Relaxed structures: Fm-3m Ag(100) on I4/mmm CaO2(001)

5 cells of Ag(100) on 4 of CaO2(001), with [031] along [100]; the film is strained by +1.4% and +1.4% in the plane and −2.0% along its normal. The learned potential PET-MAD placed the film on the substrate, for up to three pairs of terminations. DFT then relaxed up to 6 Å on each side of the interface, with the rest of the substrate held and the rest of the film rigid, and the same atoms of each slab alone.

The interface (Ag30Ca24O48), relaxed in r2SCAN+rVV10:
102
Lattice="6.5462 0 0 0 6.5462 0 0 0 44.8" pbc="T T F"
O 3.271 3.264 7.252
O 6.544 3.264 7.252
O 3.271 6.537 7.252
O 6.544 6.537 7.252
Ca 1.634 1.629 8.074
Ca 4.907 1.629 8.074
Ca 1.634 4.902 8.074
Ca 4.907 4.902 8.074
O 0 3.267 8.761
O 3.273 3.267 8.761
O 0 6.54 8.761
O 3.273 6.54 8.761
O 1.622 1.641 10.613
O 4.895 1.641 10.613
O 1.622 4.914 10.613
O 4.895 4.914 10.613
Ca 3.264 0.001 11.375
Ca 6.537 0.001 11.375
Ca 3.264 3.274 11.375
Ca 6.537 3.274 11.375
O 1.637 1.637 12.111
O 4.91 1.637 12.111
O 1.637 4.91 12.111
O 4.91 4.91 12.111
O 0 0 13.924
O 3.273 0 13.924
O 0 3.273 13.924
O 3.273 3.273 13.924
Ca 1.637 1.637 14.676
Ca 4.91 1.637 14.676
Ca 1.637 4.91 14.676
Ca 4.91 4.91 14.676
O 0 0 15.428
O 3.273 0 15.428
O 0 3.273 15.428
O 3.273 3.273 15.428
O 1.637 1.637 17.241
O 4.91 1.637 17.241
O 1.637 4.91 17.241
O 4.91 4.91 17.241
Ca 0 0 17.993
Ca 3.273 0 17.993
Ca 0 3.273 17.993
Ca 3.273 3.273 17.993
O 1.637 1.637 18.745
O 4.91 1.637 18.745
O 1.637 4.91 18.745
O 4.91 4.91 18.745
O 0 0 20.558
O 3.273 0 20.558
O 0 3.273 20.558
O 3.273 3.273 20.558
Ca 1.638 1.632 21.189
Ca 4.901 4.904 21.209
Ca 1.658 4.9 21.255
Ca 4.893 1.635 21.626
O 0.046 3.311 22.044
O 0.051 6.484 22.033
O 3.218 3.288 22.053
O 3.225 6.503 22.054
O 4.943 1.635 23.91
O 4.816 4.894 23.941
O 1.667 1.663 24.046
O 1.633 4.931 24.066
Ca 6.491 0.014 24.311
Ca 6.517 3.254 24.415
Ca 3.321 0.083 24.638
Ca 3.341 3.2 24.602
O 5.111 4.975 25.433
O 1.134 1.544 25.474
O 1.871 4.826 25.565
O 3.768 1.755 26.487
Ag 5.71 1.218 27.56
Ag 1.796 2.516 27.581
Ag 4.412 3.836 27.611
Ag 0.497 5.154 27.561
Ag 3.104 6.443 27.717
Ag 6.402 3.171 29.537
Ag 1.093 0.575 29.554
Ag 3.76 1.89 29.65
Ag 2.448 4.479 29.565
Ag 5.095 5.771 29.557
Ag 5.725 1.208 31.574
Ag 1.782 2.527 31.576
Ag 4.429 3.845 31.575
Ag 0.492 5.142 31.581
Ag 3.096 6.442 31.553
Ag 1.141 0.56 33.553
Ag 3.76 1.869 33.553
Ag 6.378 3.179 33.553
Ag 2.45 4.488 33.553
Ag 5.069 5.797 33.553
Ag 5.72 1.213 35.564
Ag 1.792 2.522 35.564
Ag 4.41 3.831 35.564
Ag 0.483 5.141 35.564
Ag 3.101 6.45 35.564
Ag 1.136 0.56 37.528
Ag 3.754 1.869 37.528
Ag 6.373 3.178 37.528
Ag 2.445 4.487 37.528
Ag 5.064 5.797 37.528

The strained slab of Fm-3m Ag(100) alone (Ag30), relaxed in r2SCAN+rVV10:
30
Lattice="6.5462 0 0 0 6.5462 0 0 0 23.04" pbc="T T F"
Ag 5.73 1.221 6.544
Ag 1.802 2.53 6.544
Ag 4.421 3.839 6.544
Ag 0.493 5.148 6.544
Ag 3.111 6.458 6.544
Ag 1.149 0.565 8.508
Ag 3.768 1.874 8.508
Ag 6.386 3.183 8.508
Ag 2.458 4.493 8.508
Ag 5.077 5.802 8.508
Ag 5.733 1.219 10.519
Ag 1.805 2.528 10.519
Ag 4.424 3.837 10.519
Ag 0.496 5.147 10.519
Ag 3.115 6.456 10.519
Ag 1.153 0.565 12.521
Ag 3.771 1.874 12.521
Ag 6.39 3.183 12.521
Ag 2.462 4.493 12.521
Ag 5.08 5.802 12.521
Ag 5.731 1.218 14.533
Ag 1.804 2.527 14.533
Ag 4.422 3.836 14.533
Ag 0.494 5.146 14.533
Ag 3.113 6.455 14.533
Ag 1.147 0.565 16.496
Ag 3.766 1.874 16.496
Ag 6.384 3.183 16.496
Ag 2.457 4.492 16.496
Ag 5.075 5.801 16.496
